Relaxed structures: P212121 BeO2H2(001) on P63mc CuI(10-10)

3 cells of BeO2H2(001) on 2 of CuI(10-10), with [100] along [1-210]; the film is strained by +1.7% and −4.9% in the plane and +2.1% along its normal. The learned potential PET-MAD placed the film on the substrate, for up to three pairs of terminations. DFT then relaxed up to 6 Å on each side of the interface, with the rest of the substrate held and the rest of the film rigid, and the same atoms of each slab alone.

The interface (30 Be, 20 Cu, 60 H, 20 I and 60 O atoms), relaxed in r2SCAN+rVV10:
190
Lattice="4.2159 0 0 0 13.9279 0 0 0 50.4" pbc="T T F"
I 4.066 4.54 7.43
I 4.066 11.504 7.43
I 1.643 1.147 8.693
Cu 1.963 3.825 8.705
I 1.643 8.111 8.693
Cu 1.963 10.789 8.705
Cu 3.689 6.647 8.753
Cu 3.689 13.611 8.753
Cu 2.182 0.07 10.967
Cu 2.182 7.034 10.967
I 2.102 4.436 11.215
I 2.102 11.4 11.215
I 0 0.901 12.376
Cu 0 3.484 12.376
I 0 7.865 12.376
Cu 0 10.448 12.376
Cu 0 0.002 14.81
I 0 4.383 14.81
Cu 0 6.966 14.81
I 0 11.347 14.81
I 2.108 0.901 16.027
Cu 2.108 3.484 16.027
I 2.108 7.865 16.027
Cu 2.108 10.448 16.027
Cu 2.108 0.002 18.461
I 2.108 4.383 18.461
Cu 2.108 6.966 18.461
I 2.108 11.347 18.461
I 4.212 7.876 19.613
I 4.213 0.973 19.655
Cu 4.207 3.575 19.718
Cu 4.213 10.454 19.883
Cu 2.088 10.271 21.577
Cu 4.189 0.351 22.134
I 0.191 4.428 22.12
Cu 4.171 6.985 22.12
I 4.195 11.634 22.194
I 2.076 8.153 23.029
Cu 4.122 2.395 23.624
I 2.081 0.821 23.685
H 0.076 8.442 25.304
H 0.112 13.171 25.354
H 0.287 4.06 25.522
O 0.019 3.131 25.591
O 4.09 12.299 25.685
O 4.075 7.623 25.76
Be 0.991 2.361 26.503
Be 0.948 11.652 26.526
H 2.909 3.279 26.584
Be 0.962 6.994 26.561
H 2.903 7.841 26.642
H 2.89 12.524 26.59
O 0.681 0.948 27.014
O 0.725 5.507 26.982
O 0.742 10.186 26.976
H 4.017 10.009 27.14
O 2.131 3.188 27.197
O 2.076 12.496 27.203
H 3.971 0.826 27.311
H 4.016 5.426 27.302
O 2.087 7.807 27.263
Be 1.562 13.833 27.947
Be 1.594 4.538 27.962
Be 1.576 9.185 27.963
H 2.572 1.763 28.409
H 2.581 6.4 28.375
H 2.592 11.044 28.368
O 2.771 5.456 28.546
O 2.745 0.82 28.557
O 2.748 10.104 28.558
O 0.661 4.045 29.195
O 0.651 8.708 29.211
O 0.646 13.345 29.197
H 0.447 3.109 29.378
H 0.432 7.772 29.367
H 0.437 12.405 29.359
Be 3.696 0.362 29.795
Be 3.706 5.009 29.796
Be 3.695 9.659 29.787
H 1.956 3.97 30.39
H 1.956 8.612 30.39
H 1.956 13.255 30.39
O 0.043 1.72 30.487
O 0.043 6.362 30.487
O 0.043 11.005 30.487
O 2.837 4.049 30.823
O 2.837 8.692 30.823
O 2.837 13.334 30.823
H 0.925 1.641 30.917
H 0.925 6.284 30.917
H 0.925 10.927 30.917
Be 3.396 2.688 31.512
Be 3.396 7.33 31.512
Be 3.396 11.973 31.512
H 2.446 0.824 31.93
H 2.446 5.467 31.93
H 2.446 10.11 31.93
O 2.211 1.755 32.092
O 2.211 6.397 32.092
O 2.211 11.04 32.092
O 0.115 3.138 32.759
O 0.115 7.781 32.759
O 0.115 12.424 32.759
H 0.36 4.068 32.92
H 0.36 8.71 32.92
H 0.36 13.353 32.92
Be 1.287 2.196 33.35
Be 1.287 6.839 33.35
Be 1.287 11.482 33.35
H 3.043 3.244 33.937
H 3.043 7.887 33.937
H 3.043 12.529 33.937
O 0.717 0.837 34.034
O 0.717 5.48 34.034
O 0.717 10.122 34.034
O 2.161 3.166 34.365
O 2.161 7.809 34.365
O 2.161 12.451 34.365
H 4.054 0.916 34.466
H 4.054 5.559 34.466
H 4.054 10.202 34.466
Be 1.589 4.519 35.058
Be 1.589 9.162 35.058
Be 1.589 13.805 35.058
H 2.517 1.743 35.48
H 2.517 6.386 35.48
H 2.517 11.028 35.48
O 2.765 0.816 35.644
O 2.765 5.458 35.644
O 2.765 10.101 35.644
O 0.667 4.072 36.316
O 0.667 8.715 36.316
O 0.667 13.358 36.316
H 0.428 3.144 36.474
H 0.428 7.786 36.474
H 0.428 12.429 36.474
Be 3.699 0.366 36.892
Be 3.699 5.009 36.892
Be 3.699 9.651 36.892
H 1.956 3.97 37.492
H 1.956 8.612 37.492
H 1.956 13.255 37.492
O 0.043 1.72 37.59
O 0.043 6.362 37.59
O 0.043 11.005 37.59
O 2.837 4.049 37.925
O 2.837 8.692 37.925
O 2.837 13.334 37.925
H 0.925 1.641 38.019
H 0.925 6.284 38.019
H 0.925 10.927 38.019
Be 3.396 2.688 38.617
Be 3.396 7.33 38.617
Be 3.396 11.973 38.617
H 2.442 0.806 39.052
H 2.442 5.449 39.052
H 2.442 10.092 39.052
O 2.22 1.744 39.201
O 2.22 6.386 39.201
O 2.22 11.029 39.201
O 0.119 3.14 39.854
O 0.119 7.782 39.854
O 0.119 12.425 39.854
H 0.296 4.082 40.017
H 0.296 8.724 40.017
H 0.296 13.367 40.017
Be 1.298 2.227 40.451
Be 1.298 6.87 40.451
Be 1.298 11.512 40.451
O 0.787 0.874 41.185
H 3.09 3.098 41.166
O 0.787 5.516 41.185
H 3.09 7.74 41.166
O 0.787 10.159 41.185
H 3.09 12.383 41.166
O 2.156 3.23 41.417
O 2.156 7.873 41.417
O 2.156 12.515 41.417
H 4.192 0.906 41.801
H 4.192 5.548 41.801
H 4.192 10.191 41.801
Be 1.937 0.059 41.857
Be 1.937 4.701 41.857
Be 1.937 9.344 41.857
O 2.987 0.718 42.713
O 2.987 5.361 42.713
O 2.987 10.004 42.713
H 2.752 1.611 42.978
H 2.752 6.254 42.978
H 2.752 10.896 42.978

The strained slab of P212121 BeO2H2(001) alone (30 Be, 60 H and 60 O atoms), relaxed in r2SCAN+rVV10:
150
Lattice="4.2159 0 0 0 13.9279 0 0 0 30.72" pbc="T T F"
H 0.137 3.917 6.557
H 0.14 8.556 6.559
H 0.14 13.199 6.56
O 4.112 3.028 6.83
O 4.114 7.667 6.831
O 4.115 12.31 6.833
Be 0.941 2.361 7.692
Be 0.946 7.003 7.691
Be 0.947 11.647 7.693
H 2.897 3.206 7.757
H 2.903 7.854 7.752
H 2.905 12.496 7.755
O 0.718 0.894 8.14
O 0.723 5.536 8.137
O 0.723 10.179 8.139
H 4.005 0.769 8.413
O 2.089 3.177 8.373
H 4.01 5.408 8.414
O 2.095 7.821 8.369
H 4.01 10.051 8.415
O 2.096 12.464 8.371
Be 1.575 4.531 9.11
Be 1.58 9.174 9.107
Be 1.582 13.819 9.106
H 2.585 1.753 9.525
H 2.574 6.396 9.53
H 2.578 11.04 9.527
O 2.76 0.811 9.7
O 2.751 5.455 9.703
O 2.755 10.098 9.701
O 0.652 4.051 10.361
O 0.654 8.698 10.358
O 0.657 13.341 10.355
H 0.438 3.113 10.526
H 0.441 7.759 10.522
H 0.442 12.403 10.52
Be 3.7 0.364 10.942
Be 3.697 5.009 10.941
Be 3.698 9.651 10.941
H 1.955 3.968 11.541
H 1.955 8.61 11.541
H 1.955 13.253 11.541
O 0.042 1.718 11.638
O 0.042 6.361 11.638
O 0.042 11.003 11.638
O 2.836 4.047 11.974
O 2.836 8.69 11.974
O 2.836 13.332 11.974
H 0.924 1.64 12.067
H 0.924 6.282 12.067
H 0.924 10.925 12.067
Be 3.395 2.686 12.663
Be 3.395 7.329 12.663
Be 3.395 11.971 12.663
H 2.444 0.823 13.08
H 2.444 5.465 13.08
H 2.444 10.108 13.08
O 2.21 1.753 13.242
O 2.21 6.396 13.242
O 2.21 11.038 13.242
O 0.114 3.137 13.909
O 0.114 7.779 13.909
O 0.114 12.422 13.909
H 0.359 4.066 14.07
H 0.359 8.708 14.07
H 0.359 13.351 14.07
Be 1.285 2.195 14.501
Be 1.285 6.837 14.501
Be 1.285 11.48 14.501
H 3.042 3.242 15.087
H 3.042 7.885 15.087
H 3.042 12.528 15.087
O 0.716 0.835 15.185
O 0.716 5.478 15.185
O 0.716 10.121 15.185
O 2.16 3.164 15.515
O 2.16 7.807 15.515
O 2.16 12.45 15.515
H 4.053 0.915 15.616
H 4.053 5.557 15.616
H 4.053 10.2 15.616
Be 1.588 4.518 16.209
Be 1.588 9.16 16.209
Be 1.588 13.803 16.209
H 2.516 1.741 16.631
H 2.516 6.384 16.631
H 2.516 11.027 16.631
O 2.764 0.814 16.794
O 2.764 5.457 16.794
O 2.764 10.099 16.794
O 0.666 4.071 17.467
O 0.666 8.713 17.467
O 0.666 13.356 17.467
H 0.427 3.142 17.624
H 0.427 7.785 17.624
H 0.427 12.427 17.624
Be 3.698 0.364 18.042
Be 3.698 5.007 18.042
Be 3.698 9.65 18.042
H 1.955 3.968 18.643
H 1.955 8.61 18.643
H 1.955 13.253 18.643
O 0.042 1.718 18.74
O 0.042 6.361 18.74
O 0.042 11.003 18.74
O 2.836 4.047 19.076
O 2.836 8.69 19.076
O 2.836 13.332 19.076
H 0.924 1.64 19.17
H 0.924 6.282 19.17
H 0.924 10.925 19.17
Be 3.394 2.686 19.767
Be 3.394 7.329 19.767
Be 3.394 11.971 19.767
H 2.441 0.805 20.202
H 2.441 5.447 20.202
H 2.441 10.09 20.202
O 2.219 1.742 20.352
O 2.219 6.385 20.352
O 2.219 11.027 20.352
O 0.118 3.138 21.005
O 0.118 7.781 21.005
O 0.118 12.423 21.005
H 0.295 4.08 21.168
H 0.295 8.723 21.168
H 0.295 13.365 21.168
Be 1.297 2.225 21.602
Be 1.297 6.868 21.602
Be 1.297 11.511 21.602
O 0.785 0.872 22.336
H 3.088 3.096 22.316
O 0.785 5.514 22.336
H 3.088 7.739 22.316
O 0.785 10.157 22.336
H 3.088 12.381 22.316
O 2.155 3.228 22.568
O 2.155 7.871 22.568
O 2.155 12.514 22.568
Be 1.935 0.057 23.008
H 4.191 0.904 22.951
Be 1.935 4.7 23.008
H 4.191 5.547 22.951
Be 1.935 9.342 23.008
H 4.191 10.189 22.951
O 2.986 0.717 23.864
O 2.986 5.359 23.864
O 2.986 10.002 23.864
H 2.75 1.609 24.128
H 2.75 6.252 24.128
H 2.75 10.895 24.128

The interface (30 Be, 20 Cu, 60 H, 20 I and 60 O atoms), relaxed in r2SCAN+rVV10:
190
Lattice="4.2159 0 0 0 13.9279 0 0 0 50.4" pbc="T T F"
I 4.066 4.54 7.2
I 4.066 11.504 7.2
I 1.643 1.147 8.463
Cu 1.963 3.825 8.475
Cu 3.689 6.647 8.523
I 1.643 8.111 8.463
Cu 1.963 10.789 8.475
Cu 3.689 13.611 8.523
Cu 2.182 0.07 10.737
Cu 2.182 7.034 10.737
I 2.102 4.436 10.985
I 2.102 11.4 10.985
I 0 0.901 12.146
Cu 0 3.484 12.146
I 0 7.865 12.146
Cu 0 10.448 12.146
Cu 0 0.002 14.58
I 0 4.383 14.58
Cu 0 6.966 14.58
I 0 11.347 14.58
I 2.108 0.901 15.797
Cu 2.108 3.484 15.797
I 2.108 7.865 15.797
Cu 2.108 10.448 15.797
Cu 2.108 0.002 18.231
I 2.108 4.383 18.231
Cu 2.108 6.966 18.231
I 2.108 11.347 18.231
I 0.009 7.887 19.383
I 0.018 0.962 19.45
Cu 0.01 3.558 19.473
Cu 4.194 10.467 19.631
Cu 2.354 10.261 21.562
I 3.937 4.415 21.877
Cu 0.096 6.952 21.85
I 0.233 11.658 21.919
Cu 0.276 0.475 21.962
I 2.181 8.075 22.834
Cu 0.695 2.627 23.338
I 2.374 0.786 23.475
H 3.707 12.465 24.937
H 3.697 7.76 24.969
H 3.492 3.447 25.105
O 0.176 3.158 25.3
O 0.266 12.312 25.484
O 0.198 7.604 25.594
H 4.133 1.615 26.199
H 4.205 10.932 26.236
Be 0.759 4.197 26.28
H 4.212 6.304 26.264
Be 0.719 8.807 26.332
Be 0.776 13.477 26.283
O 4.18 0.797 26.726
O 4.146 5.391 26.717
O 4.107 10.046 26.686
O 1.984 3.905 27.168
O 1.969 13.252 27.247
O 1.929 8.604 27.281
H 2.205 2.977 27.396
H 2.233 7.683 27.376
H 2.242 12.323 27.384
Be 3.102 0.333 27.842
Be 3.097 4.958 27.825
Be 3.076 9.628 27.834
O 2.487 1.652 28.545
H 0.613 3.855 28.593
O 2.489 6.258 28.552
H 0.604 8.514 28.588
O 2.486 10.947 28.553
H 0.63 13.153 28.586
H 1.593 1.555 28.929
O 3.913 3.946 28.901
H 1.588 6.189 28.922
O 3.906 8.608 28.911
H 1.591 10.857 28.936
O 3.934 13.26 28.909
Be 3.336 2.599 29.597
Be 3.33 7.243 29.586
Be 3.341 11.894 29.59
H 0.074 0.724 30.036
H 0.062 5.37 30.049
H 0.07 10.011 30.029
O 0.293 1.663 30.175
O 0.293 6.306 30.175
O 0.293 10.948 30.175
O 2.411 3.049 30.847
O 2.411 7.692 30.847
O 2.411 12.334 30.847
H 2.172 3.978 31.005
H 2.172 8.62 31.005
H 2.172 13.263 31.005
Be 1.227 2.113 31.422
Be 1.227 6.755 31.422
Be 1.227 11.398 31.422
H 3.7 3.152 32.023
H 3.7 7.795 32.023
H 3.7 12.437 32.023
O 1.788 0.759 32.12
O 1.788 5.402 32.12
O 1.788 10.044 32.12
O 0.365 3.073 32.456
O 0.365 7.715 32.456
O 0.365 12.358 32.456
H 2.669 0.838 32.55
H 2.669 5.48 32.55
H 2.669 10.123 32.55
Be 0.924 4.434 33.145
Be 0.924 9.076 33.145
Be 0.924 13.719 33.145
H 4.189 1.654 33.563
H 4.189 6.297 33.563
H 4.189 10.94 33.563
O 3.955 0.724 33.724
O 3.955 5.367 33.724
O 3.955 10.01 33.724
O 1.859 3.983 34.392
O 1.859 8.626 34.392
O 1.859 13.269 34.392
H 2.104 3.054 34.553
H 2.104 7.697 34.553
H 2.104 12.339 34.553
Be 3.03 0.283 34.983
Be 3.03 4.925 34.983
Be 3.03 9.568 34.983
H 0.572 3.877 35.57
H 0.572 8.52 35.57
H 0.572 13.163 35.57
O 2.461 1.642 35.667
O 2.461 6.285 35.667
O 2.461 10.927 35.667
O 3.905 3.956 35.998
O 3.905 8.598 35.998
O 3.905 13.241 35.998
H 1.582 1.562 36.099
H 1.582 6.205 36.099
H 1.582 10.848 36.099
Be 3.333 2.602 36.691
Be 3.333 7.245 36.691
Be 3.333 11.887 36.691
H 0.045 0.736 37.113
H 0.045 5.379 37.113
H 0.045 10.021 37.113
O 0.293 1.663 37.277
O 0.293 6.306 37.277
O 0.293 10.948 37.277
O 2.411 3.049 37.949
O 2.411 7.692 37.949
O 2.411 12.334 37.949
H 2.172 3.978 38.107
H 2.172 8.62 38.107
H 2.172 13.263 38.107
Be 1.232 2.105 38.527
Be 1.232 6.747 38.527
Be 1.232 11.39 38.527
O 1.805 0.74 39.202
H 3.711 3.159 39.188
O 1.805 5.382 39.202
H 3.711 7.802 39.188
O 1.805 10.025 39.202
H 3.711 12.444 39.188
H 2.717 0.837 39.528
H 2.717 5.479 39.528
H 2.717 10.122 39.528
O 0.389 3.067 39.572
O 0.389 7.709 39.572
O 0.389 12.352 39.572
Be 0.973 4.392 40.288
Be 0.973 9.035 40.288
Be 0.973 13.678 40.288
H 0.095 1.695 40.687
H 0.095 6.338 40.687
H 0.095 10.98 40.687
O 4.035 0.769 40.837
O 4.035 5.412 40.837
O 4.035 10.054 40.837
O 1.984 3.989 41.461
O 1.984 8.632 41.461
O 1.984 13.274 41.461
Be 2.84 0.572 41.808
Be 2.84 5.215 41.808
Be 2.84 9.857 41.808
H 2.106 3.099 41.892
H 2.106 7.742 41.892
H 2.106 12.385 41.892
O 2.417 1.728 42.672
O 2.417 6.37 42.672
O 2.417 11.013 42.672
H 1.636 1.569 43.205
H 1.636 6.212 43.205
H 1.636 10.855 43.205

The strained slab of P212121 BeO2H2(001) alone (30 Be, 60 H and 60 O atoms), relaxed in r2SCAN+rVV10:
150
Lattice="4.2159 0 0 0 13.9279 0 0 0 32" pbc="T T F"
H 3.757 3.158 6.833
H 3.758 7.802 6.833
H 3.758 12.443 6.832
O 0.318 2.998 7.373
O 0.319 7.641 7.373
O 0.319 12.282 7.371
H 0.001 1.616 8.158
Be 0.739 4.15 8.246
H 0 6.259 8.159
Be 0.74 8.794 8.246
H 0 10.903 8.159
Be 0.741 13.435 8.244
O 4.102 0.732 8.604
O 4.101 5.376 8.605
O 4.101 10.019 8.604
O 1.932 3.948 9.217
O 1.932 8.59 9.217
O 1.933 13.233 9.216
H 2.211 3.022 9.369
H 2.212 7.665 9.369
H 2.211 12.307 9.367
Be 3.082 0.331 9.773
Be 3.081 4.974 9.774
Be 3.082 9.616 9.774
O 2.495 1.651 10.492
H 0.616 3.884 10.526
O 2.495 6.294 10.494
H 0.619 8.526 10.526
O 2.495 10.935 10.493
H 0.617 13.167 10.524
O 3.92 8.616 10.849
O 3.919 13.257 10.848
H 1.603 1.565 10.883
O 3.918 3.974 10.85
H 1.603 6.207 10.884
H 1.602 10.849 10.883
Be 3.346 2.613 11.533
Be 3.346 7.256 11.533
Be 3.345 11.898 11.533
H 0.073 0.734 11.977
H 0.073 5.377 11.977
H 0.073 10.02 11.977
O 0.303 1.671 12.116
O 0.303 6.314 12.116
O 0.303 10.956 12.116
O 2.421 3.057 12.789
O 2.421 7.7 12.789
O 2.421 12.342 12.789
H 2.181 3.986 12.946
H 2.181 8.628 12.946
H 2.181 13.271 12.946
Be 1.237 2.121 13.364
Be 1.237 6.763 13.364
Be 1.237 11.406 13.364
H 3.71 3.16 13.965
H 3.71 7.803 13.965
H 3.71 12.445 13.965
O 1.797 0.767 14.062
O 1.797 5.41 14.062
O 1.797 10.052 14.062
O 0.374 3.081 14.398
O 0.374 7.723 14.398
O 0.374 12.366 14.398
H 2.679 0.846 14.492
H 2.679 5.488 14.492
H 2.679 10.131 14.492
Be 0.934 4.442 15.087
Be 0.934 9.084 15.087
Be 0.934 13.727 15.087
H 4.199 1.662 15.504
H 4.199 6.305 15.504
H 4.199 10.948 15.504
O 3.965 0.732 15.666
O 3.965 5.375 15.666
O 3.965 10.018 15.666
O 1.868 3.991 16.333
O 1.868 8.634 16.333
O 1.868 13.277 16.333
H 2.114 3.062 16.494
H 2.114 7.705 16.494
H 2.114 12.347 16.494
Be 3.04 0.291 16.925
Be 3.04 4.933 16.925
Be 3.04 9.576 16.925
H 0.581 3.885 17.511
H 0.581 8.528 17.511
H 0.581 13.171 17.511
O 2.471 1.65 17.609
O 2.471 6.293 17.609
O 2.471 10.935 17.609
O 3.915 3.964 17.939
O 3.915 8.606 17.939
O 3.915 13.249 17.939
H 1.591 1.57 18.04
H 1.591 6.213 18.04
H 1.591 10.856 18.04
Be 3.343 2.61 18.633
Be 3.343 7.253 18.633
Be 3.343 11.895 18.633
H 0.055 0.744 19.055
H 0.055 5.387 19.055
H 0.055 10.029 19.055
O 0.303 1.671 19.218
O 0.303 6.314 19.218
O 0.303 10.956 19.218
O 2.421 3.057 19.891
O 2.421 7.7 19.891
O 2.421 12.342 19.891
H 2.181 3.986 20.049
H 2.181 8.628 20.049
H 2.181 13.271 20.049
Be 1.242 2.113 20.468
Be 1.242 6.755 20.468
Be 1.242 11.398 20.468
O 1.815 0.748 21.144
H 3.721 3.167 21.13
O 1.815 5.39 21.144
H 3.721 7.81 21.13
O 1.815 10.033 21.144
H 3.721 12.452 21.13
H 2.727 0.845 21.469
O 0.399 3.075 21.514
H 2.727 5.487 21.469
O 0.399 7.717 21.514
H 2.727 10.13 21.469
O 0.399 12.36 21.514
Be 0.983 4.401 22.23
Be 0.983 9.043 22.23
Be 0.983 13.686 22.23
H 0.104 1.703 22.629
H 0.104 6.346 22.629
H 0.104 10.988 22.629
O 4.045 0.777 22.779
O 4.045 5.42 22.779
O 4.045 10.062 22.779
O 1.994 3.997 23.403
O 1.994 8.64 23.403
O 1.994 13.282 23.403
Be 2.849 0.58 23.75
Be 2.849 5.223 23.75
Be 2.849 9.865 23.75
H 2.116 3.107 23.834
H 2.116 7.75 23.834
H 2.116 12.393 23.834
O 2.427 1.736 24.613
O 2.427 6.378 24.613
O 2.427 11.021 24.613
H 1.646 1.577 25.146
H 1.646 6.22 25.146
H 1.646 10.863 25.146
